Relaxed structures: P6222 TaGe2(10-10) on I-42d CdSnAs2(110)

3 cells of TaGe2(10-10) on 2 of CdSnAs2(110), with [1-21-3] along [1-10]; the film is strained by +4.5% and −0.6% in the plane and −0.8% along its normal. The learned potential PET-MAD placed the film on the substrate, for up to three pairs of terminations. DFT then relaxed up to 6 Å on each side of the interface, with the rest of the substrate held and the rest of the film rigid, and the same atoms of each slab alone.

The interface (44 As, 22 Cd, 54 Ge, 22 Sn and 27 Ta atoms), relaxed in r2SCAN+rVV10:
169
Lattice="5.0674 7.0182 0 -9.7201 7.0182 0 0 0 50.4" pbc="T T F"
As -4.935 6.305 7.405
As 2.459 6.305 7.405
As -0.15 2.714 7.674
As -2.477 9.732 7.674
Cd -5.174 3.846 8.26
Cd 2.219 3.846 8.26
Sn -2.75 7.201 8.264
Sn 4.644 7.2 8.264
Cd -5.932 6.981 9.793
Cd 1.462 6.981 9.793
Sn -1.194 3.55 9.923
Sn -3.52 10.568 9.923
As -8.466 6.177 9.955
As -1.072 6.177 9.955
As -5.974 9.634 9.995
As 1.42 9.633 9.995
Cd -0.014 0.013 12.142
As 0.027 2.658 12.093
Sn 2.511 3.5 12.123
As -4.835 6.132 12.095
As 2.559 6.132 12.095
Cd -2.34 7.031 12.142
As -2.299 9.677 12.093
Sn 0.185 10.518 12.123
Cd -1.163 3.509 14.273
As -8.494 6.157 14.292
As -1.1 6.157 14.292
Sn -6.023 7.018 14.273
Sn 1.371 7.018 14.273
As -5.983 9.634 14.253
As 1.411 9.634 14.253
Cd -3.489 10.527 14.273
Sn 0 0 16.437
Cd -4.86 3.509 16.437
Cd 2.534 3.509 16.437
As -4.797 6.157 16.417
As 2.597 6.157 16.417
Sn -2.326 7.018 16.437
As 0.041 2.616 16.456
As -2.286 9.634 16.456
As -3.634 2.648 18.62
Sn -1.163 3.509 18.601
As -1.123 6.125 18.581
Cd -6.023 7.018 18.601
Cd 1.371 7.018 18.601
As -5.96 9.666 18.62
Sn -3.489 10.527 18.601
As -3.449 13.143 18.581
As 0.063 2.648 20.746
As -2.263 9.666 20.746
Cd 0 0 20.765
Sn -4.86 3.509 20.765
Sn 2.534 3.509 20.765
As -4.82 6.125 20.785
As 2.574 6.125 20.785
Cd -2.326 7.018 20.765
Cd -1.163 3.509 22.929
As -8.494 6.157 22.949
As -1.1 6.157 22.949
Sn -6.023 7.018 22.929
Sn 1.371 7.018 22.929
As -5.983 9.634 22.91
As 1.411 9.634 22.91
Cd -3.489 10.527 22.929
As 0.118 2.597 25.042
As -4.744 6.081 25.005
Cd 2.558 3.591 25.052
As 2.569 6.214 25.121
Sn -2.317 7.09 25.08
Cd 0.116 10.462 25.074
Sn -4.65 14.011 25.101
As -2.394 9.7 25.198
Cd -6.087 6.97 27.05
Sn -1.198 3.579 27.051
As -5.946 9.567 27.148
As -1.159 6.21 27.233
As -3.663 2.777 27.298
Cd 1.331 7.157 27.281
As -3.493 13.122 27.287
Sn -3.487 10.461 27.514
Sn 2.322 3.218 29.178
Cd 4.709 7.076 29.191
As -0.267 2.78 29.371
As -1.693 9.627 29.387
As 2.275 5.863 29.464
As -5.187 6.238 29.479
Cd -2.363 6.779 29.601
Sn -3.701 3.934 29.682
Ta -1.322 4.348 31.348
Ta -6.151 4.466 31.284
Ta -6.165 11.872 31.383
Ge -0.292 6.81 31.649
Ge -5.11 6.934 31.813
Ge -2.348 9.145 31.793
Ge -7.08 9.318 31.781
Ge -2.436 2.072 31.902
Ge 4.907 7.024 31.892
Ge -3.613 11.574 32.241
Ge -3.751 4.498 32.522
Ge 1.138 4.559 32.468
Ta 0.023 9.145 33.224
Ta -0.043 2.262 33.319
Ta -2.538 6.837 33.316
Ta 2.489 6.792 33.304
Ta -7.404 6.881 33.272
Ta -4.817 9.211 33.279
Ge -6.236 4.512 34.033
Ge -1.292 4.555 34.062
Ge -6.03 11.522 34.082
Ge -0.037 6.843 34.612
Ge -2.517 2.221 34.661
Ge -4.974 6.848 34.677
Ge 4.895 6.838 34.662
Ge -7.305 9.228 34.654
Ge -2.384 9.22 34.655
Ta -3.753 4.524 35.416
Ta 1.186 4.53 35.39
Ta -3.592 11.551 35.408
Ge 0.025 9.177 36.04
Ge -0.104 2.167 36.066
Ge -7.368 6.886 36.052
Ge -2.443 6.886 36.063
Ge 2.486 6.888 36.062
Ge -4.89 9.186 36.053
Ge -6.203 4.527 36.775
Ge -1.274 4.527 36.775
Ge -6.065 11.545 36.775
Ta -2.548 2.189 37.506
Ta -4.929 6.866 37.509
Ta 0 6.866 37.509
Ta 4.929 6.866 37.509
Ta -7.339 9.207 37.506
Ta -2.41 9.207 37.506
Ge -3.736 4.53 38.291
Ge 1.193 4.53 38.291
Ge -3.598 11.548 38.291
Ge -0.057 2.193 38.926
Ge -7.424 6.869 38.933
Ge -2.495 6.869 38.933
Ge 2.434 6.869 38.933
Ge -4.848 9.212 38.926
Ge 0.081 9.212 38.926
Ta -6.201 4.53 39.588
Ta -1.272 4.53 39.588
Ta -6.063 11.549 39.588
Ge -2.588 2.191 40.309
Ge -4.896 6.871 40.306
Ge 0.033 6.871 40.306
Ge 4.962 6.871 40.306
Ge -7.379 9.209 40.309
Ge -2.45 9.209 40.309
Ge -3.744 4.53 41.134
Ge 1.185 4.53 41.134
Ge -3.605 11.548 41.134
Ta -0.153 2.232 41.685
Ta -7.332 6.823 41.688
Ta -2.403 6.823 41.688
Ta 2.526 6.823 41.688
Ta -4.944 9.251 41.685
Ta -0.015 9.251 41.685
Ge -6.213 4.528 42.456
Ge -1.283 4.528 42.456
Ge -6.074 11.547 42.456
Ge -2.76 2.244 43.027
Ge -4.728 6.824 43.021
Ge 0.202 6.824 43.021
Ge -7.551 9.262 43.027
Ge -2.622 9.262 43.027
Ge -4.589 13.842 43.021

The strained slab of P6222 TaGe2(10-10) alone (54 Ge and 27 Ta atoms), relaxed in r2SCAN+rVV10:
81
Lattice="5.0674 7.0182 0 -9.7201 7.0182 0 0 0 25.6" pbc="T T F"
Ta -6.221 4.547 7.048
Ta -1.292 4.545 7.048
Ta -6.083 11.563 7.048
Ge -2.299 2.113 7.15
Ge -7.09 9.131 7.15
Ge -5.219 6.981 7.151
Ge -0.291 6.98 7.151
Ge 4.639 6.981 7.151
Ge -2.161 9.132 7.15
Ge -3.757 4.546 8.001
Ge 1.172 4.547 8.001
Ge -3.619 11.565 8.001
Ta -0.057 2.208 8.758
Ta -7.46 6.885 8.759
Ta -2.531 6.885 8.76
Ta 2.398 6.885 8.76
Ta -4.848 9.226 8.758
Ta 0.081 9.226 8.758
Ge -6.222 4.546 9.621
Ge -1.293 4.546 9.621
Ge -6.084 11.565 9.621
Ge -2.52 2.23 10.102
Ge -4.997 6.864 10.104
Ge -0.068 6.863 10.104
Ge 4.861 6.864 10.104
Ge -7.311 9.248 10.102
Ge -2.382 9.248 10.103
Ta -3.758 4.548 10.912
Ta 1.171 4.547 10.912
Ta -3.619 11.566 10.913
Ge -0.114 2.175 11.553
Ge -7.402 6.918 11.555
Ge -2.473 6.918 11.555
Ge 2.456 6.918 11.555
Ge -4.905 9.194 11.553
Ge 0.024 9.194 11.553
Ge -6.223 4.546 12.287
Ge -1.294 4.546 12.287
Ge -6.085 11.564 12.287
Ta -2.568 2.208 13.019
Ta -4.948 6.885 13.021
Ta -0.019 6.885 13.021
Ta 4.91 6.885 13.021
Ta -7.359 9.226 13.019
Ta -2.43 9.226 13.019
Ge -3.756 4.549 13.803
Ge 1.173 4.549 13.803
Ge -3.618 11.567 13.803
Ge -0.077 2.213 14.439
Ge -7.444 6.889 14.445
Ge -2.515 6.888 14.445
Ge 2.414 6.888 14.445
Ge -4.868 9.231 14.439
Ge 0.061 9.231 14.439
Ta -6.221 4.55 15.101
Ta -1.291 4.55 15.101
Ta -6.082 11.568 15.101
Ge -2.608 2.211 15.822
Ge -4.916 6.89 15.819
Ge 0.013 6.89 15.819
Ge 4.942 6.89 15.819
Ge -7.398 9.229 15.822
Ge -2.469 9.229 15.822
Ge -3.763 4.549 16.647
Ge 1.166 4.549 16.647
Ge -3.625 11.567 16.647
Ta -0.173 2.252 17.198
Ta -7.352 6.843 17.201
Ta -2.422 6.843 17.201
Ta 2.507 6.843 17.201
Ta -4.964 9.27 17.198
Ta -0.035 9.27 17.198
Ge -6.232 4.548 17.969
Ge -1.303 4.548 17.969
Ge -6.094 11.566 17.969
Ge -2.78 2.263 18.54
Ge -4.747 6.843 18.534
Ge 0.182 6.843 18.534
Ge -7.571 9.281 18.54
Ge -2.641 9.281 18.54
Ge -4.609 13.861 18.534

The interface (44 As, 22 Cd, 54 Ge, 22 Sn and 27 Ta atoms), relaxed in r2SCAN+rVV10:
169
Lattice="5.0674 7.0182 0 -9.7201 7.0182 0 0 0 50.4" pbc="T T F"
As -4.935 6.305 7.256
As 2.459 6.305 7.256
As -0.15 2.714 7.525
As -2.477 9.732 7.525
Cd -5.174 3.846 8.112
Cd 2.219 3.846 8.112
Sn -2.75 7.201 8.116
Sn 4.644 7.2 8.116
Cd -5.932 6.981 9.645
Cd 1.462 6.981 9.645
Sn -1.194 3.55 9.774
As -8.466 6.177 9.806
As -1.072 6.177 9.806
As -5.974 9.634 9.847
As 1.42 9.633 9.847
Sn -3.52 10.568 9.774
As 0.027 2.658 11.944
As -4.835 6.132 11.946
As 2.559 6.132 11.946
As -2.299 9.677 11.944
Cd -0.014 0.013 11.993
Sn 2.511 3.5 11.974
Cd -2.34 7.031 11.993
Sn 0.185 10.518 11.974
Cd -1.163 3.509 14.124
As -8.494 6.157 14.143
As -1.1 6.157 14.143
Sn -6.023 7.018 14.124
Sn 1.371 7.018 14.124
As -5.983 9.634 14.105
As 1.411 9.634 14.105
Cd -3.489 10.527 14.124
Sn 0 0 16.288
As 0.041 2.616 16.308
Cd -4.86 3.509 16.288
Cd 2.534 3.509 16.288
As -4.797 6.157 16.269
As 2.597 6.157 16.269
Sn -2.326 7.018 16.288
As -2.286 9.634 16.308
As -1.123 6.125 18.433
As -3.449 13.143 18.433
As -3.634 2.648 18.472
Sn -1.163 3.509 18.452
Cd -6.023 7.018 18.452
Cd 1.371 7.018 18.452
As -5.96 9.666 18.472
Sn -3.489 10.527 18.452
Cd 0 0 20.616
As 0.063 2.648 20.597
Sn -4.86 3.509 20.616
Sn 2.534 3.509 20.616
As -4.82 6.125 20.636
As 2.574 6.125 20.636
Cd -2.326 7.018 20.616
As -2.263 9.666 20.597
Cd -1.163 3.509 22.78
As -8.494 6.157 22.8
As -1.1 6.157 22.8
Sn -6.023 7.018 22.78
Sn 1.371 7.018 22.78
As -5.983 9.634 22.761
As 1.411 9.634 22.761
Cd -3.489 10.527 22.78
Sn -0.043 0.037 24.902
As 0.079 2.646 24.945
Cd -4.848 3.517 24.925
As 2.571 6.183 24.946
Cd -7.142 10.56 24.927
As -4.771 6.18 24.957
Sn -2.286 7.083 24.952
As -2.286 9.706 24.998
As -0.993 6.155 27.043
Cd -6.16 7.21 26.963
As 1.526 9.471 26.978
Sn -1.121 3.536 27.111
As -3.504 13.166 27.065
As -6.045 9.807 27.196
Sn -3.565 10.51 27.155
Cd 1.628 6.823 27.422
Sn -4.89 3.549 28.936
Sn 2.487 4.46 28.877
Cd -2.53 6.814 29.047
Cd 0.35 0.585 29.05
As -5.061 6.138 29.14
As 0.206 3.193 29.341
As -2.337 9.505 29.302
As 2.234 7.666 30.831
Ge -3.352 3.081 31.004
Ge -2.021 5.198 31.394
Ge -6.421 10.885 31.411
Ge 4.562 7.289 31.53
Ge -3.621 9.853 31.529
Ge -5.043 6.222 31.577
Ge 0.424 4.445 32.145
Ge -7.552 6.703 32.273
Ge -1.112 9.168 32.313
Ta -1.438 2.509 32.968
Ta 2.269 6.289 33.024
Ta -2.979 7.329 32.994
Ta -5.833 8.703 32.962
Ta -4.495 12.001 33.002
Ta -4.412 4.095 33.115
Ge 1.222 2.121 33.548
Ge -0.334 6.819 33.587
Ge -1.915 11.464 33.723
Ge -2.116 4.898 34.278
Ge 4.465 7.271 34.341
Ge 1.436 8.702 34.271
Ge -6.726 11.026 34.33
Ge -5.158 6.397 34.416
Ge -3.713 9.606 34.379
Ta 0.416 4.461 35.132
Ta -7.763 6.814 35.134
Ta -1.132 9.156 35.167
Ge -1.417 2.515 35.726
Ge -2.934 7.181 35.745
Ge -5.927 8.785 35.738
Ge -4.354 4.074 35.798
Ge 2.247 6.428 35.754
Ge -4.52 11.884 35.761
Ge 1.183 2.147 36.431
Ge -0.337 6.808 36.432
Ge -1.904 11.505 36.464
Ta -2.164 4.871 37.201
Ta -5.145 6.422 37.204
Ta 4.454 7.21 37.201
Ta 1.473 8.761 37.204
Ta -3.715 9.55 37.201
Ta -6.696 11.101 37.204
Ge 0.431 4.48 37.949
Ge -7.738 6.819 37.949
Ge -1.12 9.159 37.949
Ge -1.414 2.553 38.635
Ge -4.339 4.06 38.64
Ge 2.279 6.4 38.64
Ge -2.965 7.232 38.635
Ge -5.89 8.739 38.64
Ge -4.516 11.911 38.635
Ta 1.207 2.139 39.319
Ta -0.344 6.818 39.319
Ta -1.895 11.497 39.319
Ge -2.151 4.862 40.07
Ge -5.152 6.427 40.072
Ge 4.468 7.201 40.07
Ge 1.467 8.766 40.072
Ge -3.701 9.541 40.07
Ge -6.702 11.105 40.072
Ge 0.433 4.477 40.585
Ge -7.736 6.817 40.585
Ge -1.118 9.156 40.585
Ta -1.376 2.529 41.418
Ta -4.379 4.08 41.424
Ta 2.24 6.42 41.424
Ta -2.927 7.207 41.418
Ta -5.929 8.759 41.424
Ta -4.477 11.886 41.418
Ge 1.201 2.136 42.31
Ge -0.35 6.815 42.31
Ge -1.901 11.494 42.31
Ge 3.099 4.347 43.012
Ge -2.202 4.612 43.011
Ge -5.07 6.687 43.012
Ge 4.416 6.951 43.011
Ge 1.548 9.026 43.012
Ge -3.753 9.291 43.011
Ta 0.448 4.483 43.17
Ta -7.721 6.823 43.17
Ta -1.103 9.162 43.17

The strained slab of P6222 TaGe2(10-10) alone (54 Ge and 27 Ta atoms), relaxed in r2SCAN+rVV10:
81
Lattice="5.0674 7.0182 0 -9.7201 7.0182 0 0 0 25.6" pbc="T T F"
Ge -2.275 5.2 7.003
Ge -4.92 6.183 7.003
Ge 4.343 7.54 7.001
Ge 1.699 8.522 7.002
Ge -3.825 9.879 7.003
Ge -6.471 10.862 7.004
Ge 0.487 4.522 7.612
Ge -7.682 6.861 7.612
Ge -1.063 9.2 7.612
Ta -1.329 2.732 8.394
Ta -4.315 3.973 8.395
Ta 2.304 6.311 8.394
Ta -2.879 7.411 8.394
Ta -5.866 8.651 8.394
Ta -4.43 12.089 8.394
Ge 1.263 2.183 9
Ge -0.288 6.861 9
Ge -1.839 11.54 9
Ge -2.085 4.995 9.72
Ge -5.109 6.388 9.72
Ge 4.533 7.334 9.719
Ge 1.509 8.727 9.72
Ge -3.636 9.674 9.72
Ge -6.66 11.066 9.721
Ta 0.488 4.522 10.531
Ta -7.682 6.861 10.531
Ta -1.063 9.201 10.531
Ge -1.344 2.566 11.151
Ge -4.299 4.138 11.153
Ge 2.319 6.478 11.153
Ge -2.895 7.244 11.151
Ge -5.85 8.817 11.153
Ge -4.446 11.923 11.152
Ge 1.263 2.183 11.841
Ge -0.288 6.862 11.841
Ge -1.839 11.54 11.841
Ta -2.107 4.915 12.596
Ta -5.087 6.467 12.598
Ta 4.511 7.255 12.596
Ta 1.531 8.806 12.598
Ta -3.658 9.594 12.596
Ta -6.638 11.146 12.598
Ge 0.489 4.524 13.343
Ge -7.68 6.864 13.343
Ge -1.062 9.203 13.343
Ge -1.356 2.598 14.029
Ge -4.282 4.105 14.034
Ge 2.336 6.444 14.034
Ge -2.907 7.276 14.029
Ge -5.833 8.784 14.034
Ge -4.458 11.955 14.029
Ta 1.264 2.184 14.713
Ta -0.287 6.863 14.713
Ta -1.837 11.542 14.713
Ge -2.093 4.907 15.465
Ge -5.094 6.471 15.466
Ge 4.525 7.246 15.465
Ge 1.524 8.811 15.466
Ge -3.644 9.585 15.465
Ge -6.645 11.15 15.466
Ge 0.49 4.522 15.979
Ge -7.679 6.861 15.979
Ge -1.06 9.201 15.979
Ta -1.318 2.573 16.813
Ta -4.321 4.125 16.818
Ta 2.297 6.464 16.818
Ta -2.869 7.252 16.813
Ta -5.872 8.804 16.818
Ta -4.42 11.931 16.813
Ge 1.259 2.18 17.704
Ge -0.292 6.859 17.704
Ge -1.843 11.538 17.704
Ge 3.157 4.392 18.407
Ge -2.144 4.656 18.406
Ge -5.012 6.731 18.407
Ge 4.474 6.996 18.406
Ge 1.606 9.071 18.407
Ge -3.695 9.335 18.406
Ta 0.505 4.528 18.564
Ta -7.664 6.867 18.564
Ta -1.045 9.207 18.564
